Relaxed surfaces of Ba4In3TlO10 (Pma2)

Miller indices refer to the conventional cell with roughly a = 17.0 Å, b = 6.1 Å, c = 6.0 Å. A slab's termination, or an adsorbate's site, needn't be the most stable one. Unless it was free, the lattice is the bulk crystal's, which may come from another functional.

A (010) slab (16 Ba, 12 In, 40 O and 4 Tl atoms), relaxed in r2SCAN with the first 31 atoms held:
72
Lattice="5.9735 0 0 0 16.9819 0 0 0 27.9454" pbc="T T F"
O 0.743 12.736 11.741
In 2.814 12.736 12.066
O 3.143 2.331 12.154
O 3.143 6.16 12.154
In 3.012 0 12.45
Ba 5.968 1.846 12.39
Ba 5.968 6.645 12.39
In 3.012 8.491 12.45
Ba 5.968 10.336 12.509
Ba 5.968 15.136 12.509
O 3.143 10.822 12.745
O 3.143 14.651 12.745
In 2.814 4.245 12.834
O 0.743 4.245 13.158
O 1.498 0.116 13.95
O 4.485 0.121 13.995
O 1.498 8.375 13.95
O 4.485 8.37 13.995
O 3.657 4.245 14.745
Tl 5.842 4.245 15.203
O 0.135 10.745 15.203
O 0.135 14.728 15.203
Ba 2.996 10.333 15.407
Ba 2.996 15.14 15.407
In 0.025 0 15.497
In 0.025 8.491 15.497
Ba 2.996 1.842 15.588
Ba 2.996 6.649 15.588
O 0.135 2.254 15.792
O 0.135 6.237 15.792
Tl 5.842 12.736 15.791
O 4.338 0.029 8.194
O 4.338 8.462 8.194
O 3.743 4.245 8.997
Tl 5.823 4.245 9.257
Ba 3.053 10.349 9.312
O 0.315 10.72 9.277
O 0.315 14.753 9.277
Ba 3.053 15.124 9.312
Ba 3.042 1.912 9.433
Ba 3.042 6.579 9.433
In 5.886 8.541 9.453
In 5.886 16.932 9.453
O 0.329 2.25 9.647
O 0.329 6.24 9.647
Tl 5.947 12.736 9.642
O 3.727 12.736 10.155
O 1.547 8.58 10.773
O 1.547 16.893 10.773
O 4.518 8.63 11.054
O 4.518 16.843 11.054
O 3.655 12.736 16.164
O 1.539 8.64 16.89
O 1.539 16.832 16.89
O 4.547 8.587 17.185
O 4.547 16.886 17.185
O 0.822 12.736 17.843
In 2.91 12.736 18.127
O 3.335 2.35 18.277
O 3.335 6.141 18.277
Ba 0.046 1.888 18.548
Ba 0.046 6.603 18.548
In 2.909 8.632 18.489
In 2.909 16.841 18.489
In 2.766 4.245 18.628
Ba 0.051 10.373 18.655
O 3.337 10.808 18.657
O 3.337 14.664 18.657
Ba 0.051 15.1 18.655
O 0.776 4.245 18.827
O 1.373 0.002 19.754
O 1.373 8.489 19.754

A (010) slab (16 Ba, 12 In, 40 O and 4 Tl atoms), relaxed in r2SCAN with the first 24 atoms held:
72
Lattice="5.9735 0 0 0 16.9819 0 0 0 28.5821" pbc="T T F"
O 3.657 12.736 11.996
O 4.485 8.612 12.745
O 4.485 16.861 12.745
O 1.498 8.607 12.791
O 1.498 16.866 12.791
O 0.743 12.736 13.583
In 2.814 12.736 13.907
O 3.143 2.331 13.995
O 3.143 6.16 13.995
Ba 5.968 1.846 14.232
Ba 5.968 6.645 14.232
In 3.012 0 14.291
In 3.012 8.491 14.291
Ba 5.968 10.336 14.35
Ba 5.968 15.136 14.35
O 3.143 10.822 14.587
O 3.143 14.651 14.587
In 2.814 4.245 14.675
O 0.743 4.245 14.999
O 1.498 0.116 15.792
O 4.485 0.121 15.837
O 1.498 8.375 15.792
O 4.485 8.37 15.837
O 3.657 4.245 16.586
O 3.961 2.914 7.428
O 3.18 6.267 7.781
Ba 5.891 1.578 8.195
In 2.931 4.239 8.432
Ba 5.865 6.374 8.431
In 2.958 8.202 8.363
O 0.925 4.123 8.947
O 1.383 8.257 9.62
O 1.541 0.261 9.837
O 4.492 0.253 9.846
O 4.411 8.391 9.771
O 3.791 4.386 10.351
Ba 3.004 15.307 10.922
Tl 5.91 4.215 11.02
O 0.203 14.727 11.053
In 0.007 8.605 11.227
O 0.237 10.738 11.17
In 0.035 16.932 11.228
Ba 3.004 1.888 11.283
O 0.123 6.289 11.326
Ba 2.966 10.366 11.302
Ba 2.977 6.583 11.449
Tl 5.864 12.762 11.515
O 0.149 2.297 11.64
O 0.149 10.788 16.942
Tl 5.864 4.271 17.067
Ba 2.977 15.074 17.133
Ba 2.966 1.875 17.28
Ba 3.004 10.378 17.299
O 0.123 14.78 17.256
In 0.007 0.114 17.355
O 0.237 2.247 17.412
In 0.035 8.441 17.355
O 0.203 6.236 17.529
Tl 5.91 12.706 17.562
Ba 3.004 6.817 17.66
O 3.791 12.877 18.231
O 4.492 8.744 18.736
O 1.541 8.752 18.745
O 4.411 16.882 18.811
O 1.383 16.748 18.962
O 0.925 12.614 19.635
In 2.931 12.73 20.15
Ba 5.865 14.865 20.151
In 2.958 16.693 20.219
Ba 5.891 10.069 20.387
O 3.18 14.758 20.801
O 3.961 11.405 21.154

A (001) slab (16 Ba, 12 In, 40 O and 4 Tl atoms), relaxed in r2SCAN with the first 30 atoms held:
72
Lattice="6.0954 0 0 0 16.9819 0 0 0 27.747" pbc="T T F"
In 5.711 4.245 12.203
In 0.384 12.736 12.203
In 0 0 12.4
Ba 2.957 1.842 12.385
Ba 2.957 6.649 12.385
In 0 8.491 12.4
Ba 3.138 10.333 12.385
Ba 3.138 15.14 12.385
O 0.296 2.331 12.532
O 0.296 6.16 12.532
O 5.8 10.822 12.532
O 5.8 14.651 12.532
O 3.8 4.245 13.046
O 2.295 12.736 13.046
O 4.55 0.121 13.873
O 4.55 8.37 13.873
O 1.546 8.612 13.873
O 1.546 16.861 13.873
Tl 3.342 4.245 15.231
Tl 2.754 12.736 15.231
In 3.048 0 15.388
Ba 0.059 1.846 15.356
Ba 0.059 6.645 15.356
In 3.048 8.491 15.388
Ba 6.036 10.336 15.356
Ba 6.036 15.136 15.356
O 2.753 2.254 15.498
O 2.753 6.237 15.498
O 3.342 10.745 15.498
O 3.342 14.728 15.498
O 4.671 0.112 8.108
O 4.671 8.379 8.108
Tl 2.632 12.736 9.045
Ba 6.017 1.851 9.386
Ba 6.017 6.64 9.386
In 3.156 8.541 9.404
Ba 5.907 10.37 9.42
Ba 5.907 15.102 9.42
In 3.156 16.931 9.404
O 2.676 2.273 9.526
Tl 3.077 4.245 9.504
O 2.676 6.218 9.526
O 3.277 10.739 9.672
O 3.277 14.734 9.672
O 5.232 4.245 10.112
O 0.601 12.736 10.087
O 1.425 8.557 10.574
O 1.425 16.916 10.574
O 4.6 0.156 10.963
O 4.6 8.335 10.963
O 5.509 4.245 15.738
O 0.553 12.736 15.744
O 1.5 8.613 16.743
O 1.5 16.859 16.743
O 4.483 0.122 17.083
O 4.483 8.369 17.083
In 5.622 4.245 17.884
In 0.35 12.736 17.884
O 0.199 2.32 18.139
O 0.199 6.171 18.139
O 2.386 12.736 18.108
O 3.575 4.245 18.152
O 5.761 10.802 18.167
O 5.761 14.671 18.167
In 0.079 8.541 18.284
In 0.079 16.932 18.284
Ba 2.797 1.909 18.389
Ba 2.797 6.582 18.389
Ba 3.097 10.407 18.384
Ba 3.097 15.066 18.384
O 1.58 8.566 19.627
O 1.58 16.907 19.627

A (211) slab (24 Ba, 18 In, 60 O and 6 Tl atoms), relaxed in r2SCAN with the first 36 atoms held:
108
Lattice="8.5344 0 0 -0.1724 19.005 0 0 0 26.3816" pbc="T T F"
O 1.699 4.937 11.728
O 4.163 7.173 11.712
O 3.995 16.666 11.731
Ba 4.023 9.798 11.843
O 1.598 14.502 11.775
Ba 4.143 0.287 11.851
Ba 8.409 9.752 11.925
Ba 8.506 0.238 11.956
O 6.374 4.813 12.145
O 6.301 14.254 12.096
In 6.118 6.843 12.37
Tl 6.067 16.304 12.452
O 6.327 1.799 12.682
O 6.242 11.306 12.686
O 2.061 2.01 12.79
Tl 2.306 6.616 12.82
O 1.974 11.517 12.791
In 2.313 16.104 12.85
Ba 8.377 3.587 13.497
O 1.699 8.495 13.516
Ba 8.324 13.088 13.508
O 1.598 17.923 13.494
Ba 4.228 3.548 13.582
Ba 4.153 13.032 13.61
O 6.374 8.234 13.864
O 6.301 17.813 13.884
In 2.073 0.95 14.642
O 4.204 0.86 14.563
In 6.34 0.95 14.642
O 4.119 10.358 14.561
In 1.987 10.452 14.642
In 6.254 10.452 14.642
O 3.088 15.233 14.583
O 8.472 1.071 14.669
O 3.155 5.693 14.657
O 8.385 10.569 14.667
O 8.258 9.374 8.101
Ba 8.245 11.834 8.183
O 8.134 18.591 8.159
Ba 8.401 2.118 8.288
Ba 4.229 1.908 8.415
O 6.062 6.655 8.404
Ba 4.018 11.712 8.371
O 1.686 16.038 8.529
O 4.463 17.627 8.564
O 2.106 3.447 8.781
O 1.895 6.773 8.84
O 1.934 13.072 8.838
O 6.26 3.614 8.858
In 1.423 8.646 8.897
O 6.142 13.311 8.892
Tl 1.67 17.978 8.914
Tl 6.362 8.514 9.056
In 6.354 18.113 9.082
Ba 4.008 5.475 9.497
Ba 3.938 15.241 9.482
Ba 8.253 5.465 9.619
O 5.846 10.412 9.725
Ba 8.324 14.927 9.797
O 2.149 0.707 9.938
O 6.115 0.928 9.946
O 2.22 10.231 9.877
O 8.317 12.257 10.749
O 7.224 17.065 10.725
O 8.443 2.786 10.807
In 2.016 2.958 10.83
In 6.165 12.417 10.839
In 6.28 2.907 10.853
O 4.127 2.954 10.889
O 7.455 7.626 10.943
In 1.926 12.467 10.858
O 4.043 12.49 10.87
O 6.079 3.007 15.442
O 5.993 12.594 15.395
Ba 8.363 7.785 15.537
Ba 4.227 7.806 15.628
Ba 8.309 17.286 15.561
O 0.005 5.145 15.663
O 8.388 14.62 15.672
Ba 4.134 17.317 15.663
O 2.262 2.834 16.116
O 2.2 12.262 16.079
In 1.986 4.867 16.192
Tl 1.933 14.333 16.292
O 2.006 9.364 16.533
O 1.918 18.875 16.534
O 6.443 0.081 16.65
O 6.354 9.65 16.661
In 6.68 14.056 16.785
Tl 6.767 4.577 16.914
O 6.224 6.644 16.956
O 6.121 16.047 16.993
Ba 4.473 1.821 17.347
Ba -0.002 1.618 17.367
Ba -0.075 11.109 17.417
Ba 4.435 11.329 17.391
O 2.474 15.891 17.545
O 2.449 6.303 17.55
In 2.096 8.165 18.217
In 6.309 8.255 18.241
O 6.602 12.648 18.219
In 6.217 17.7 18.223
O 6.646 3.068 18.325
In 2.005 17.728 18.255
O 8.45 8.555 18.449
O -0.159 18.03 18.433
O 4.227 8.748 18.484
O 4.131 18.246 18.491

A (011) slab (24 Ba, 18 In, 60 O and 6 Tl atoms), relaxed in r2SCAN with the first 36 atoms held:
108
Lattice="8.5344 0 0 0 16.9819 0 0 0 26.8406" pbc="T T F"
O 6.414 0.116 12.243
Ba 4.196 1.842 12.166
Ba 4.196 6.649 12.166
O 6.414 8.375 12.243
O 2.146 8.612 12.241
Ba 8.496 10.336 12.177
O 3.261 12.736 12.174
Ba 8.496 15.136 12.177
O 2.146 16.861 12.241
Ba 0.047 1.846 12.26
O 7.509 4.245 12.258
Ba 0.047 6.645 12.26
Ba 4.325 10.333 12.293
Ba 4.325 15.14 12.293
O 4.336 4.245 13.228
O 8.52 12.736 13.249
In 6.29 4.245 13.964
Tl 2.059 12.736 14.056
O 1.872 2.254 14.246
O 1.872 6.237 14.246
O 4.291 0.121 14.344
O 4.291 8.37 14.344
O 0.023 8.607 14.343
O 6.124 10.822 14.26
O 6.124 14.651 14.26
O 0.023 16.866 14.343
In 2.159 0 14.374
In 6.427 0 14.374
In 2.159 8.491 14.374
In 6.427 8.491 14.374
Tl 2.478 4.245 14.468
In 6.839 12.736 14.501
O 6.546 2.331 14.674
O 6.546 6.16 14.674
O 2.292 10.745 14.659
O 2.292 14.728 14.659
O 2.119 0.049 7.932
O 3.28 4.245 7.927
O 2.119 8.442 7.932
O 6.39 8.565 7.933
O 7.552 12.736 7.882
O 6.39 16.907 7.933
Ba 8.471 1.713 8.09
Ba 4.125 1.876 8.118
Ba 4.125 6.615 8.118
Ba 8.471 6.778 8.09
Ba 4.218 10.231 8.106
Ba 8.431 10.388 8.13
Ba 8.431 15.085 8.13
Ba 4.218 15.242 8.106
O 8.51 4.245 8.794
O 4.154 12.736 8.846
In 1.964 4.245 9.522
Tl 6.28 12.736 9.653
O 6.149 2.262 9.796
O 6.149 6.229 9.796
O 1.857 10.829 9.848
O 1.857 14.644 9.848
O 8.491 0.091 10.043
O 8.491 8.4 10.043
O 4.218 8.574 10.039
O 4.218 16.899 10.039
In 6.352 0.033 10.115
In 2.083 8.537 10.115
In 6.352 8.458 10.115
In 2.083 16.935 10.115
O 2.157 2.289 10.166
Tl 6.734 4.245 10.229
O 2.157 6.202 10.166
O 6.425 10.706 10.194
In 2.552 12.736 10.243
O 6.425 14.767 10.194
O 7.672 12.736 16.378
O 2.216 0.047 16.478
O 3.349 4.245 16.454
O 2.216 8.444 16.478
O 6.477 8.536 16.486
O 6.477 16.937 16.486
Ba 0.038 1.824 16.562
Ba 4.358 1.846 16.642
Ba 4.358 6.645 16.642
Ba 0.038 6.667 16.562
Ba 4.338 10.326 16.579
Ba 4.338 15.147 16.579
Ba 0.11 10.347 16.666
Ba 0.11 15.126 16.666
O 0.118 4.245 17.427
O 4.343 12.736 17.471
In 2.068 4.245 18.192
O 6.407 2.262 18.403
O 6.407 6.229 18.403
O 6.556 10.703 18.444
O 2.109 10.803 18.407
Tl 6.43 12.736 18.397
O 2.109 14.67 18.407
O 6.556 14.769 18.444
O 2.302 2.238 18.46
O 2.302 6.253 18.46
In 2.585 12.736 18.542
O 0.063 0.045 18.626
In 2.208 0.087 18.622
Tl 6.742 4.245 18.603
O 0.063 8.446 18.626
In 2.208 8.404 18.622
O 4.354 8.529 18.62
In 6.478 8.537 18.634
O 4.354 16.944 18.62
In 6.478 16.935 18.634

A (310) slab (24 Ba, 18 In, 60 O and 6 Tl atoms), relaxed in r2SCAN with the first 42 atoms held:
108
Lattice="5.9735 0 0 0 24.9553 0 0 0 28.2781" pbc="T T F"
Ba 5.968 11.544 11.876
Ba 2.996 24.042 11.9
O 4.485 9.194 12.048
O 1.498 9.224 12.082
O 1.498 21.667 12.051
O 4.485 21.704 12.078
In 2.814 3.17 12.413
Tl 5.842 15.582 12.351
Ba 2.996 6.824 12.526
Ba 5.968 19.276 12.507
O 0.743 3.408 12.633
O 3.657 15.918 12.663
O 0.135 6.693 12.966
O 3.143 19.119 13.024
In 3.012 10.244 13.188
In 0.025 22.722 13.188
O 3.143 1.37 13.353
O 0.135 13.796 13.41
O 3.657 4.571 13.713
O 0.743 17.081 13.743
Ba 5.968 1.212 13.869
Ba 2.996 13.665 13.851
Tl 5.842 4.907 14.025
In 2.814 17.318 13.964
O 1.498 11.265 14.294
O 4.485 11.295 14.329
O 4.485 23.74 14.299
O 1.498 23.777 14.326
Ba 5.968 8.945 14.5
Ba 2.996 21.402 14.476
O 0.135 20.972 14.64
O 3.143 8.441 14.695
In 3.012 0 15.262
In 0.025 12.478 15.262
O 3.143 16.514 15.829
O 0.135 3.983 15.885
Ba 2.996 3.553 16.048
Ba 5.968 16.01 16.024
O 1.498 1.178 16.198
O 4.485 1.215 16.226
O 1.498 13.69 16.23
O 4.485 13.66 16.196
O 3.039 4.764 7.573
O 5.831 17.218 7.576
Ba 2.797 2.478 8.13
Ba 5.681 14.896 8.191
Tl 5.759 11.16 8.301
O 0.722 23.898 8.328
O 3.631 11.467 8.429
In 2.681 23.612 8.541
O 0.282 2.354 8.917
In 3.003 5.752 9.247
In 0.008 18.279 9.194
O 3.664 0.238 9.311
O 3.404 14.731 9.251
O 0.735 12.783 9.447
O 3.255 21.961 9.452
O 0.267 9.55 9.562
Tl 5.879 0.527 9.755
Ba 2.963 9.307 9.805
In 2.814 12.878 9.757
Ba 5.91 21.779 9.811
O 1.493 6.706 10.235
O 4.442 6.843 10.207
O 4.484 19.228 10.229
O 1.432 19.37 10.172
Ba 5.936 4.48 10.39
O 0.196 16.46 10.446
Ba 2.971 16.94 10.371
O 3.172 3.886 10.494
In 0.022 8.008 11.077
In 3 20.472 11.09
O 0.074 24.349 11.521
O 3.069 11.923 11.585
In 2.799 7.664 16.572
Tl 5.834 20.134 16.571
O 0.718 7.776 16.702
Ba 3.024 11.298 16.765
Ba 5.968 23.798 16.759
O 3.631 20.361 16.856
O 0.067 11.136 17.146
O 3.054 23.618 17.073
O 3.233 5.829 17.377
O 0.391 18.251 17.362
In 0.004 2.195 17.473
In 2.984 14.641 17.474
O 3.68 8.953 17.98
Ba 3.058 18.052 18.001
Ba 5.865 5.707 18.15
O 0.717 21.503 18.062
In 2.797 21.855 18.109
Tl 5.953 9.322 18.181
O 4.535 15.811 18.346
O 4.338 3.174 18.39
O 1.405 3.503 18.495
O 1.456 15.787 18.549
Ba 2.914 0.809 18.646
Ba 5.858 13.377 18.647
O 0.283 0.499 18.682
O 3.219 12.954 18.703
In 3.003 4.518 19.176
In 5.972 17.048 19.174
O 0.49 8.157 19.789
O 3.434 21.649 19.982
O 5.079 18.492 20.16
Ba 3.059 8.122 20.318
O 3.712 5.868 20.406
Ba 5.644 20.86 20.379

A (111) slab (24 Ba, 18 In, 60 O and 6 Tl atoms), relaxed in r2SCAN with the first 45 atoms held:
108
Lattice="8.5344 0 0 4.181 17.5096 0 0 0 28.7248" pbc="T T F"
Ba 8.496 14.691 12.038
Ba 4.325 14.667 12.151
O 6.546 5.377 12.273
O 4.291 7.601 12.491
In 2.159 7.711 12.549
In 6.427 7.711 12.549
O 8.557 7.831 12.548
O 8.52 12.103 12.493
O 10.681 16.348 12.52
O 6.414 16.577 12.579
Ba 8.549 0.761 12.926
Ba 4.4 0.741 13.018
O 6.124 10 13.007
Tl 10.593 11.906 13.276
O 10.827 9.828 13.375
O 3.328 3.07 13.6
In 6.839 11.797 13.707
O 6.124 13.713 13.94
Ba 8.549 5.423 14.097
Ba 4.4 5.397 14.187
O 10.827 13.69 14.345
O 8.689 2.833 14.541
O 2.233 7.078 14.592
O 6.5 7.308 14.648
O 8.557 15.841 14.56
In 6.427 15.946 14.618
In 10.693 15.946 14.618
O 4.291 16.07 14.618
O 6.225 0.654 15.044
Ba 4.315 8.997 15.006
Ba 8.678 8.965 15.118
In 2.109 2.654 15.255
O 2.365 0.624 15.477
O 7.614 11.325 15.588
Tl 6.832 2.531 15.744
O 6.225 4.516 16.014
Ba 4.315 13.652 16.176
Ba 8.678 13.627 16.289
O 2.365 4.337 16.41
O 8.645 6.562 16.628
O 4.339 11.063 16.63
In 2.245 6.671 16.687
In 6.512 6.671 16.687
O 4.376 6.791 16.685
O 6.5 15.309 16.658
Ba 4.252 15.757 8.184
Ba 8.562 15.438 8.334
O 6.47 0.253 8.428
O 6.469 17.438 8.361
O 4.136 13.238 8.471
Ba 4.305 1.632 8.875
Ba 8.534 1.824 8.977
O 8.868 12.911 9.068
Tl 6.222 12.808 9.408
O 7.709 4.112 9.511
In 10.87 13.033 9.495
O 6.278 10.843 9.59
O 10.684 15.098 9.75
O 6.421 14.812 9.893
Ba 4.248 6.563 10.129
Ba 8.528 6.456 10.172
O 4.365 3.911 10.259
O 6.419 7.942 10.451
O 2.204 8.228 10.456
O 4.283 17.028 10.458
In 6.385 17.071 10.482
O 8.509 17.059 10.468
In 10.668 17.091 10.503
O 2.011 1.752 10.772
Ba 8.415 10.087 10.827
In 6.342 3.76 11.008
Ba 4.308 9.998 11.045
O 6.513 1.699 11.255
O 3.099 12.33 11.304
Tl 2.555 3.592 11.597
O 1.928 5.56 11.819
O 10.764 15.496 16.651
O 10.546 8.932 16.953
Ba 4.37 17.135 17.238
Ba 8.582 17.141 17.15
Tl 6.403 10.908 17.453
O 6.689 8.805 17.613
O 7.732 2.049 17.688
O 10.686 12.809 17.857
In 2.677 10.823 17.952
Ba 4.401 4.347 18.181
O 6.825 12.749 18.223
Ba 8.717 4.343 18.258
O 4.519 1.827 18.633
O 4.396 14.81 18.671
In 6.505 14.778 18.722
In 10.763 14.867 18.704
O 8.611 14.985 18.721
O 6.546 6.093 18.783
O 2.329 6.331 18.836
Ba 8.977 8.236 19.111
O 10.881 17.024 19.124
O 6.392 17.109 19.091
Ba 4.435 8.025 19.195
In 6.471 1.498 19.32
O 2.599 9.667 19.616
Tl 2.601 1.46 19.691
O 2.222 3.458 19.906
O 6.819 3.309 20.207
In 6.604 5.256 20.677
In 2.306 5.388 20.708
O 4.427 5.712 20.825
O 8.751 5.823 20.815

A (110) slab (32 Ba, 24 In, 80 O and 8 Tl atoms), relaxed in r2SCAN with the first 56 atoms held:
144
Lattice="11.947 0 0 0 18.0427 0 0 0 27.274" pbc="T T F"
O 0.743 13.808 11.536
O 6.716 13.808 11.536
O 0.135 6.999 11.807
O 6.109 6.999 11.807
In 2.814 13.917 11.841
In 8.788 13.917 11.841
O 3.143 15.948 11.834
O 9.116 15.948 11.834
Tl 5.842 4.926 11.926
Tl 11.816 4.926 11.926
O 1.498 0.616 12.142
O 7.472 0.616 12.142
O 4.485 9.642 12.141
O 10.458 9.642 12.141
O 4.485 0.636 12.183
O 10.458 0.636 12.183
O 1.498 9.653 12.186
O 7.472 9.653 12.186
Ba 2.996 2.794 13.1
Ba 8.97 2.794 13.1
Ba 5.968 11.808 13.069
Ba 11.941 11.808 13.069
O 3.143 12.345 13.128
O 9.116 12.345 13.128
O 0.135 3.251 13.153
O 6.109 3.251 13.153
In 0.025 1.03 13.637
In 5.999 1.03 13.637
In 3.012 10.051 13.637
In 8.985 10.051 13.637
O 3.143 7.757 14.146
O 9.116 7.757 14.146
O 0.135 16.851 14.121
O 6.109 16.851 14.121
Ba 5.968 8.294 14.205
Ba 11.941 8.294 14.205
Ba 2.996 17.308 14.174
Ba 8.97 17.308 14.174
O 1.498 1.443 15.132
O 4.485 1.423 15.091
O 7.472 1.443 15.132
O 10.458 1.423 15.091
O 1.498 10.449 15.088
O 7.472 10.449 15.088
O 4.485 10.46 15.133
O 10.458 10.46 15.133
Tl 5.842 15.176 15.348
Tl 11.816 15.176 15.348
O 3.143 4.154 15.44
O 9.116 4.154 15.44
In 2.814 6.185 15.433
In 8.788 6.185 15.433
O 0.135 13.103 15.467
O 6.109 13.103 15.467
O 0.743 6.294 15.738
O 6.716 6.294 15.738
O 6.523 14.448 8.058
O 9.514 5.338 8.171
O 3.024 5.429 8.368
O 0.017 14.66 8.396
In 6.009 16.342 8.407
Ba 0.61 6.367 8.493
Ba 5.33 6.4 8.549
In 9.001 7.242 8.467
Ba 9.471 15.455 8.518
Ba 2.412 15.488 8.553
O 7.401 8.136 9.205
O 4.411 17.165 9.215
O 10.435 8.309 9.349
O 7.426 17.365 9.362
O 1.516 8.361 9.51
O 4.475 8.438 9.527
O 10.441 17.418 9.494
O 1.496 17.455 9.528
Tl 11.821 13.008 9.575
Tl 5.802 13.075 9.639
In 2.797 3.96 9.734
In 8.765 4.093 9.699
Ba 11.877 1.5 9.93
O 3.393 2.042 9.87
O 8.961 2.104 9.917
O 6.691 4.395 9.861
Ba 2.935 10.493 9.942
O 0.038 11.025 9.948
O 6.347 11.078 9.865
O 3.638 13.38 9.933
O 0.717 4.175 10.02
O 9.583 13.285 10.012
Ba 6.028 1.743 10.095
Ba 9.012 10.722 10.083
In 3.014 0.094 10.723
In 8.969 0.057 10.74
In 0.011 9.008 10.749
In 6.003 9.087 10.719
O 3.674 4.775 11.471
O 9.598 4.83 11.471
Ba 3.004 7.323 11.506
Ba 11.93 16.338 11.45
Ba 8.922 7.298 11.713
Ba 5.938 16.304 11.677
Ba 11.911 3.798 15.597
Ba 2.949 12.803 15.561
Ba 5.957 3.764 15.824
Ba 8.977 12.779 15.768
O 3.624 15.272 15.803
O 9.648 15.327 15.803
In 2.995 2.002 16.534
In 5.985 11.094 16.525
In 8.987 1.965 16.551
In 0.03 11.015 16.555
Ba 0.055 0.316 17.179
Ba 3.039 9.379 17.191
Ba 5.904 0.56 17.344
O 9.612 6.722 17.341
O 3.609 6.817 17.262
O 6.011 9.077 17.326
Ba 8.909 9.609 17.332
O 6.69 15.927 17.254
O 9.367 0.017 17.404
O 0.373 9.024 17.409
O 0.717 15.707 17.413
O 2.988 17.998 17.357
In 8.771 16.141 17.54
Tl 11.776 7.026 17.635
In 2.792 16.008 17.575
O 7.47 2.647 17.746
Tl 5.847 7.094 17.699
O 10.449 11.664 17.747
O 4.468 2.684 17.78
O 7.489 11.74 17.764
O 1.453 2.737 17.912
O 4.462 11.793 17.925
O 10.384 2.937 18.059
O 1.427 11.966 18.069
Ba 8.386 4.614 18.721
Ba 11.303 13.702 18.725
Ba 3.497 4.646 18.756
In 3.028 12.859 18.807
Ba 6.584 13.735 18.781
In 0.035 3.76 18.867
O 5.99 5.442 18.878
O 8.997 14.672 18.906
O 3.54 14.764 19.104
O 0.55 5.654 19.216
